Relaxed structures: amorphous Al46Ca25Sr22Si7 oxide

A learned potential made each cell by melting and quenching, and DFT then relaxed it at 0 K.

A cell of the glass, with its volume free (Al20Ca11O57Si3Sr10), relaxed in r2SCAN+rVV10:
101
Lattice="11.3276 0 0 0 11.3276 0 0 0 11.3276" pbc="T T T"
O 5.299 7.614 0.021
Si 11.278 9.685 0.207
Si 2.949 3.772 0.413
O 7.723 7.394 0.392
Ca 0.289 1.272 0.602
O 0.589 8.243 0.563
Sr 3.035 8.988 0.627
O 2.129 2.406 0.708
O 9.288 2.965 0.665
Si 6.327 6.502 0.739
Sr 8.645 0.292 0.847
Al 5.631 11.148 0.872
O 6.932 9.847 1.08
O 9.908 5.729 1.166
Ca 0.937 6.132 1.341
O 10.743 10.499 1.571
O 6.191 1.245 1.748
Al 10.015 4.142 1.911
O 3.372 4.347 1.86
Sr 9.64 7.976 2.022
O 4.575 10.261 2.039
O 6.056 6.467 2.355
O 2.808 7.279 2.403
O 0.305 4.435 2.684
O 10.864 1.903 2.803
Ca 6.197 8.827 3.041
Sr 1.906 2.74 3.158
O 8.879 3.91 3.299
Ca 4.102 5.769 3.284
O 0.201 7.337 3.326
O 2.023 9.85 3.29
Al 1.739 8.106 3.524
Al 3.685 10.379 3.495
Sr 11.224 11.094 3.844
Sr 5.96 1.947 3.954
O 8.042 7.98 4.047
O 3.758 0.684 4.124
Al 9.852 2.649 4.08
Sr 7.505 5.578 4.286
O 4.55 9.233 4.573
O 8.9 1.341 4.708
Ca 0.408 5.611 4.733
O 4.957 4.17 4.906
O 2.168 7.777 5.232
O 1.322 1.251 5.336
Al 8.597 9.085 5.305
O 10.211 9.618 5.278
O 10.741 3.513 5.379
O 7.401 10.407 5.486
O 2.107 3.841 5.635
Al 2.909 0.617 5.656
Al 3.477 8.752 5.899
Al 8.111 0.609 6.071
Al 0.783 2.701 6.149
Al 3.785 3.712 6.146
O 6.741 1.772 6.373
O 2.748 10.354 6.406
O 3.9 1.856 6.534
O 10.732 6.675 6.491
Ca 0.609 9.149 6.587
O 8.161 5.342 6.69
O 8.311 8.288 6.912
Al 9.077 6.759 7.139
O 4.38 7.951 7.134
Ca 6.196 9.14 7.099
Al 5.393 1.302 7.364
O 8.919 0.379 7.595
O 11.285 2.252 7.633
Ca 10.021 4.128 7.642
Ca 6.748 3.899 7.699
O 4.226 4.39 7.747
O 5.293 11.025 7.954
Al 0.169 6.659 8.144
O 1.029 5.136 8.173
O 0.068 10.689 8.158
Al 10.482 0.826 8.284
O 1.306 7.914 8.386
Sr 3.27 6.558 8.633
Ca 9.238 9.618 8.727
O 5.419 2.287 8.796
O 9.791 6.638 8.783
O 2.298 2.645 9.045
Sr 2.289 11.218 8.975
Al 3.95 3.188 9.064
O 8.327 3.553 9.256
O 6.864 9.326 9.433
Al 1.183 3.97 9.479
Al 5.906 10.863 9.586
O 10.145 1.195 10.023
O 10.86 3.921 9.957
Al 9.572 2.825 10.271
O 6.855 0.513 10.624
Ca 8.857 5.64 10.615
O 4.232 3.601 10.747
O 4.587 10.618 10.736
O 9.842 9.524 10.785
O 2.01 4.839 10.856
O 1.179 10.642 11
Al 6.749 8.722 11.072
Sr 6.479 2.814 11.192
O 6.617 5.154 11.295

A cell of the glass, with its volume free (Al20Ca11O56Si3Sr9), relaxed in r2SCAN+rVV10:
99
Lattice="11.0846 0 0 0 11.0846 0 0 0 11.0846" pbc="T T T"
O 7.498 5.223 0.027
O 5.069 7.406 0.343
O 2.233 2.417 0.511
O 9.55 7.275 0.728
Al 3.96 2.815 0.767
O 0.304 4.585 0.777
O 4.366 0.975 0.954
O 1.247 6.99 1.036
Al 10.989 8.18 1.028
O 6.347 10.068 1.075
O 7.777 1.406 1.231
Ca 9.193 3.548 1.418
Ca 5.879 5.585 1.498
Sr 10.129 10.983 1.536
Al 5.406 8.566 1.584
Si 0.844 5.591 1.9
O 3.837 9.363 1.917
O 10.819 2.062 2.038
O 4.788 3.667 2.003
Al 1.453 2.066 2.056
Al 7.024 0.186 2.234
O 2.048 0.339 2.228
O 10.813 8.882 2.609
Al 3.825 11.028 2.582
O 2.21 5.38 2.761
O 6.224 7.62 2.797
O 7.901 4.877 3.063
O 10.807 5.885 3.075
Sr 8.661 7.594 3.131
O 5.603 0.509 3.249
O 8.372 10.773 3.207
Sr 1.995 8.172 3.383
O 2.233 2.637 3.537
Sr 5.385 2.95 4.083
Al 2.442 4.28 4.125
O 8.098 2.507 4.243
O 3.657 10.725 4.377
Ca 1.436 0.58 4.547
Si 8.106 4.127 4.477
Al 8.564 0.817 4.576
Al 10.874 5.549 4.819
Al 5.368 0.108 5.024
Sr 5.535 6.901 5.028
O 3.845 4.519 5.115
O 10.191 0.754 5.184
O 1.098 4.487 5.282
O 9.456 4.583 5.276
O 1.538 9.609 5.294
O 6.804 4.479 5.42
O 3.39 7.757 5.374
O 8.097 8.377 5.544
O 7.236 0.142 5.554
Al 3.304 9.486 5.693
O 10.911 6.964 5.792
Sr 10.4 9.399 5.802
O 5.351 9.584 5.901
O 4.885 1.456 6.048
Ca 10.82 2.727 6.2
Al 7.102 9.596 6.261
O 1.622 1.38 6.718
Ca 3.418 2.993 6.813
Sr 2.103 6.542 6.968
Al 6.479 4.763 7.148
O 6.467 6.488 7.232
Sr 8.912 6.767 7.328
O 3.228 10.27 7.289
Si 2.254 0.358 7.825
Ca 5.219 0.255 8.026
O 5.078 4.117 7.985
O 7.82 4.102 8.036
O 7.157 9.812 8.019
O 10.677 3.243 8.288
O 9.989 9.168 8.267
O 2.254 4.347 8.526
O 3.155 1.341 8.788
O 1.151 10.83 8.873
Al 9.253 3.862 8.994
O 1.222 7.744 9.019
Sr 5.682 7.867 9.043
Al 3.854 4.789 9.115
O 3.705 6.502 9.117
Al 8.493 9.472 9.149
Al 0.378 9.248 9.224
Ca 1.306 2.62 9.487
O 9.672 5.541 9.472
O 8.025 7.827 9.624
Ca 6.484 3.534 9.882
Ca 0.756 5.726 9.887
O 6.335 1.065 9.964
O 4.343 10.013 10.05
O 8.717 2.713 10.235
O 8.83 10.735 10.318
O 4.361 3.865 10.507
Al 8.008 1.146 10.589
Al 8.606 6.47 10.584
Ca 3.035 7.941 10.678
Ca 2.451 0.019 10.949
O 0.496 9.447 11.016
Al 5.385 11.04 10.989

A cell of the glass, with its volume free (Al20Ca11O57Si3Sr10), relaxed in r2SCAN+rVV10:
101
Lattice="11.2323 0 0 0 11.2323 0 0 0 11.2323" pbc="T T T"
Al 8.606 1.522 0.084
O 8.011 6.725 0.274
Al 1.227 8.555 0.402
O 2.718 9.656 0.405
Al 2.648 0.284 0.472
O 11.113 9.598 0.566
Al 4.552 9.416 0.928
O 10.506 4.346 1.013
Sr 8.585 8.887 0.958
Ca 5.549 1.203 1.08
Al 4.389 4.318 1.084
O 3.868 2.643 1.293
O 4.461 7.74 1.432
Ca 10.973 0.336 1.625
Ca 1.739 3.096 1.637
O 9.133 1.754 1.779
O 2.994 5.262 1.837
O 1.498 7.639 1.867
O 1.997 0.628 2.096
Al 9.766 3.326 2.245
O 5.714 4.668 2.156
Al 3.098 6.983 2.164
O 4.588 10.553 2.263
Sr 11.064 6.163 2.739
O 6.355 2.009 3.052
Al 6.763 3.713 3.143
O 8.496 4.09 3.137
O 11.188 2.886 3.18
Sr 1.889 9.716 3.175
O 8.014 9.953 3.318
O 9.465 7.779 3.503
O 10.678 10.234 3.608
Ca 8.132 0.967 3.718
Sr 3.887 1.339 3.762
O 3.311 7.485 3.888
Si 9.372 9.322 4.004
O 2.568 3.342 4.093
Sr 4.15 5.077 4.119
Sr 5.766 8.987 4.132
Al 0.892 3.411 4.575
O 6.367 4.408 4.745
Sr 8.185 6.001 4.778
O 0.316 5.038 4.937
O 2.348 10.763 5.256
O 0.883 7.663 5.491
Al 2.636 7.382 5.564
O 9.256 9.485 5.666
O 4.95 10.784 5.684
O 6.694 7.56 5.793
O 7.475 0.614 5.864
O 5.126 2.308 5.888
O 1.022 2.364 5.975
Ca 0.364 9.884 6.145
O 3.174 5.866 6.174
Al 6.17 3.716 6.335
Al 0.175 6.173 6.297
Si 3.496 10.342 6.297
O 10.23 0.657 6.502
Al 5.874 0.854 6.497
O 3.463 8.71 6.469
Al 8.741 10.953 6.628
O 9.636 6.046 6.723
Ca 3.145 3.52 6.756
Si 11.099 1.952 7.037
O 7.681 3.894 7.178
O 10.31 3.29 7.353
Ca 5.224 6.655 7.366
Ca 8.301 8.017 7.44
O 5.064 4.416 7.476
Al 9.21 4.562 7.667
O 3.334 11.041 7.753
O 0.825 6.226 7.933
O 5.686 0.984 8.243
O 0.58 9.158 8.217
O 8.379 10.265 8.157
O 0.573 1.368 8.359
O 3.068 2.449 8.814
O 7.196 6.525 8.847
Al 4.046 1.004 8.893
Al 0.208 7.568 8.901
Sr 2.948 9.074 9.109
O 4.171 7.207 9.193
Sr 6.416 3.838 9.433
O 9.752 7.655 9.364
O 9.358 4.848 9.478
Sr 10.531 10.806 9.547
Al 1.478 2.235 9.577
Ca 2.696 5.594 9.598
Ca 6.893 10.921 9.735
Al 8.603 6.446 9.924
O 1 3.823 10.157
O 1.328 7.472 10.291
O 9.888 2.249 10.417
Al 10.492 3.878 10.519
O 4.046 0.396 10.558
O 4.642 4.877 10.716
O 6.99 1.907 10.834
Ca 5.758 6.975 10.784
O 1.325 1.069 10.882
O 5.947 9.411 11.119
O 8.712 11.026 11.139

A cell of the glass, with its volume free (Al20Ca11O56Si3Sr9), relaxed in r2SCAN+rVV10:
99
Lattice="11.2637 0 0 0 11.2637 0 0 0 11.2637" pbc="T T T"
O 9.032 2.16 0.102
O 3.348 1.853 0.176
O 5.767 8.021 0.208
O 0.793 8.842 0.178
Al 4.676 9.344 0.312
O 2.136 4.473 0.481
O 3.035 7.199 0.916
Al 8.612 3.652 0.982
O 9.746 7.073 1.002
Al 2.848 3.136 1.28
O 8.037 9.193 1.337
Sr 9.306 0.016 1.415
Sr 0.824 6.139 1.547
O 0.569 11.187 1.652
Sr 4.789 0.853 1.942
O 1.301 2.423 1.935
Al 0.542 9.451 1.877
O 7.172 3.742 1.981
O 10.073 3.992 1.951
Si 9.084 8.147 1.998
O 4.138 9.556 2.014
O 4.231 3.28 2.419
Al 3.174 8.101 2.383
O 10.238 9.125 2.601
Al 5.697 4.152 2.837
Sr 6.219 8.209 2.775
Al 0.197 3.426 2.884
O 1.587 8.511 2.878
Al 1.128 0.88 3.113
O 5.279 5.862 3.058
O 8.415 7.378 3.26
O 2.875 0.875 3.532
O 1.022 4.779 3.52
Sr 8.506 5.013 3.915
O 11.158 2.066 3.958
O 3.762 7.67 3.988
O 5.804 1.3 4.308
O 0.711 10.783 4.258
Si 4.557 6.313 4.485
Ca 2.858 10.094 4.499
O 6.111 3.882 4.551
O 6.384 9.854 4.561
Ca 3.678 2.724 4.698
O 8.592 2.666 4.88
Ca 9.6 8.214 5.108
O 3.601 5.217 5.232
Si 5.991 11.233 5.246
Al 6.913 2.466 5.295
O 10.174 6.113 5.342
Al 10.181 2.277 5.44
Ca 1.259 5.571 5.464
O 5.68 6.827 5.533
Al 0.399 10.775 5.96
O 4.603 10.945 6.099
O 7.184 0.551 6.223
O 10.65 0.891 6.416
O 10.774 3.661 6.411
O 10.832 9.389 6.606
O 1.989 10.75 6.687
O 3.02 2.149 6.808
Ca 5.476 4.932 6.849
Ca 5.993 8.711 6.798
Al 10.098 5.255 6.869
O 8.234 8.332 6.932
O 6.421 2.814 6.965
Al 3.349 0.463 7.154
Sr 8.934 10.625 7.54
O 8.505 5.423 7.622
Ca 0.836 2.296 7.712
O 0.221 6.036 7.697
Al 6.825 1.313 7.926
Al 7.983 7.054 8.111
O 8.485 1.647 8.52
O 6.302 7.284 8.53
O 6.442 10.739 8.485
Sr 11.177 8.305 8.72
O 3.634 0.386 8.879
O 1.605 3.893 9.02
O 5.028 4.693 9.002
Sr 7.28 3.824 9.246
Al 1.102 5.533 9.176
Ca 3.749 2.942 9.317
O 5.852 1.835 9.371
O 2.068 6.991 9.495
Al 5.244 0.214 9.602
O 8.974 7.443 9.559
O 11.23 1.485 9.684
Al 9.489 1.209 9.897
Ca 4.745 6.571 10.049
O 9.228 10.755 10.209
O 11.084 5.6 10.416
Ca 7.421 9.194 10.375
O 3.354 9.322 10.446
Sr 1.83 0.105 10.696
Al 9.486 6.236 10.751
Al 2.255 8.056 10.863
Ca 0.34 3.342 10.966
O 8.438 4.893 11.023
O 5.56 10.811 11.192

A cell of the glass, with its volume free (Al20Ca11O57Si3Sr10), relaxed in r2SCAN+rVV10:
101
Lattice="11.2791 0 0 0 11.2791 0 0 0 11.2791" pbc="T T T"
O 4.421 1.888 0.16
Ca 2.626 6.002 0.274
Sr 2.624 10.239 0.333
Al 5.54 7.773 0.624
Al 9.766 10.13 0.919
O 10.996 3.132 1.033
O 2.396 3.712 0.981
O 7.146 7.087 1.002
Ca 6.267 4.823 1.095
O 9.241 0.516 1.348
O 0.169 10.068 1.277
O 6.38 11.212 1.362
Al 5.156 1.187 1.542
O 0.6 5.521 1.493
Ca 0.605 7.866 1.608
O 8.413 9.276 1.558
Si 0.93 3.947 1.71
O 9.726 7.006 1.894
Si 8.275 7.713 2.013
Al 7.669 0.858 2.132
O 4.942 8.417 2.077
Ca 0.306 0.945 2.19
O 6.446 2.255 2.301
O 3.905 0.465 2.438
O 2.522 7.109 2.5
O 5.808 4.803 3.225
O 1.048 3.602 3.3
Al 3.799 7.962 3.308
Ca 6.204 9.68 3.433
O 7.705 7.799 3.547
O 7.709 0.132 3.75
Al 5.962 3.173 3.785
Sr 10.827 5.733 3.871
O 1.661 0.3 3.971
O 9.808 2.035 4.001
Sr 3.164 5.043 3.979
Al 3.402 11.256 4.004
O 3.734 9.553 4.063
O 10.458 10.477 4.064
Al 9.277 0.435 4.441
O 4.344 2.909 4.391
O 8.795 4.965 4.655
Ca 6.635 6.134 4.749
O 4.46 7.05 4.676
Al 8.863 3.267 4.932
Al 0.744 10.376 4.89
O 7.168 2.747 4.993
Ca 0.661 2.313 5.167
O 1.258 8.766 5.279
Sr 9.04 8.866 5.31
O 4.172 0.442 5.546
O 1.509 5.772 5.668
Al 3.927 2.158 5.899
O 10.404 7.115 5.97
O 6.77 9.486 5.958
O 9 0.182 6.163
Ca 6.68 0.696 6.222
Al 0.84 7.314 6.228
Sr 3.62 8.664 6.305
O 0.562 0.06 6.359
O 10.041 3.258 6.352
O 2.358 2.6 6.506
O 6.873 5.281 6.968
O 5.137 2.558 7.096
Sr 9.338 5.518 7.215
Al 10.349 11.176 7.227
Al 6.515 3.614 7.396
O 7.728 2.331 7.567
Al 6.702 9.212 7.646
Al 9.431 2.5 7.807
O 1.556 7.536 7.836
Sr 2.238 4.635 7.901
O 10.206 9.594 7.887
O 5.224 8.326 8.124
Sr 1.892 0.911 8.353
O 10.484 1.205 8.359
O 8.016 8.388 8.573
O 6.223 10.695 8.558
Si 9.522 8.835 9.134
O 9.433 3.635 9.168
O 6.287 3.874 9.182
Ca 5.182 1.846 9.334
Sr 6.39 6.342 9.29
Al 4.855 9.666 9.255
O 3.461 10.645 9.303
O 2.94 2.81 9.423
Al 0.893 7.266 9.446
O 10.338 7.478 9.512
O 1.001 5.542 9.781
Al 7.805 3.385 9.992
O 9.43 9.894 10.403
O 7.622 1.72 10.491
Sr 10.258 1.634 10.691
O 5.531 9.086 10.743
Ca 7.267 10.747 10.681
O 1.65 8.013 10.851
Al 2.739 2.388 11.11
O 8.034 4.695 11.112
Ca 10.215 5.275 11.123
O 4.851 6.298 11.215
O 1.514 1.118 11.261

A cell of the glass, with its volume free (Al20Ca10O56Si3Sr10), relaxed in r2SCAN+rVV10:
99
Lattice="11.1584 0 0 0 11.1584 0 0 0 11.1584" pbc="T T T"
O 4.396 9.263 0.316
O 4.249 3.737 0.405
O 3.423 0.667 0.561
Sr 1.515 5.974 0.612
O 10.404 3.822 0.714
Sr 7.947 3.77 0.757
Al 6.364 9.154 0.799
Ca 9.757 9.363 0.839
O 8.216 1.315 1.111
Al 4.375 7.433 1.139
Ca 5.386 1.739 1.281
Si 3.878 10.461 1.297
Ca 1.201 0.493 1.541
O 5.246 5.873 1.571
O 8.373 6.216 1.558
Si 4.631 4.41 1.851
O 0.132 8.081 1.974
O 7.668 9.511 2.03
O 2.892 7.342 2.132
O 2.622 9.988 2.238
O 5.191 10.898 2.224
Al 10.871 3.3 2.315
O 5.454 8.312 2.313
O 10.344 11.1 2.434
O 1.243 2.458 2.515
O 5.893 3.566 2.488
Al 8.967 1.025 2.632
Al 1.675 8.461 2.652
O 3.349 4.422 2.823
Ca 10.089 6.453 3.009
O 0.409 4.763 3.092
Ca 6.879 6.802 3.14
O 9.48 2.687 3.171
Al 6.642 10.376 3.219
Al 1.904 3.798 3.479
O 7.676 0.575 3.776
Ca 3.991 8.635 4.036
O 1.722 8.644 4.376
Sr 10.487 9.782 4.453
Sr 7.031 3.384 4.604
O 8.451 5.469 4.624
O 5.795 9.989 4.725
O 10.404 7.382 5.044
O 7.827 8.2 5.049
O 1.795 3.377 5.158
Sr 10.362 3.855 5.421
O 5.167 7.51 5.543
Al 8.841 6.886 5.652
O 0.864 0.077 5.771
Al 6.364 8.725 5.848
O 5.262 2.173 5.91
O 2.916 5.946 5.963
Sr 2.89 1.279 6.059
Ca 1.134 7.418 6.154
Sr 6.98 0.47 6.268
O 5.64 4.875 6.297
Al 2.077 4.513 6.514
Al 4.54 6.239 6.524
O 8.661 2.868 6.8
O 9.314 0.03 6.906
Al 4.873 3.452 7.024
O 0.522 5.156 6.952
Al 11.042 10.945 7.129
O 8.735 6.633 7.368
O 6.454 9.462 7.413
O 3.147 3.456 7.461
Ca 7.609 4.724 7.843
O 0.143 9.331 7.857
Al 9.233 1.695 8.029
O 4.352 6.505 8.262
O 11.08 1.048 8.372
O 4.641 0.994 8.639
O 5.734 3.555 8.564
Sr 8.575 9.121 8.554
O 7.636 1.126 8.712
O 2.971 9.027 8.759
Sr 10.493 5.929 8.921
Al 6.059 1.914 9.067
Al 3.146 7.32 9.233
Al 1.244 9.028 9.213
Ca 5.014 9.987 9.151
O 9.685 2.965 9.451
O 1.338 7.242 9.452
Sr 2.941 2.451 9.891
Al 10.974 0.328 9.98
O 0.973 4.154 10.001
O 7.69 5.345 10.054
Ca 5.377 5.441 10.124
O 9.354 10.989 10.278
O 9.355 7.72 10.421
Si 10.951 3.162 10.461
O 0.795 10.143 10.506
Al 7.785 0.658 10.665
O 6.535 2.075 10.702
O 6.714 10.401 10.714
O 3.635 6.744 10.805
O 0.46 1.709 10.882
O 6.486 7.648 11.021
Al 8.028 6.77 11.059
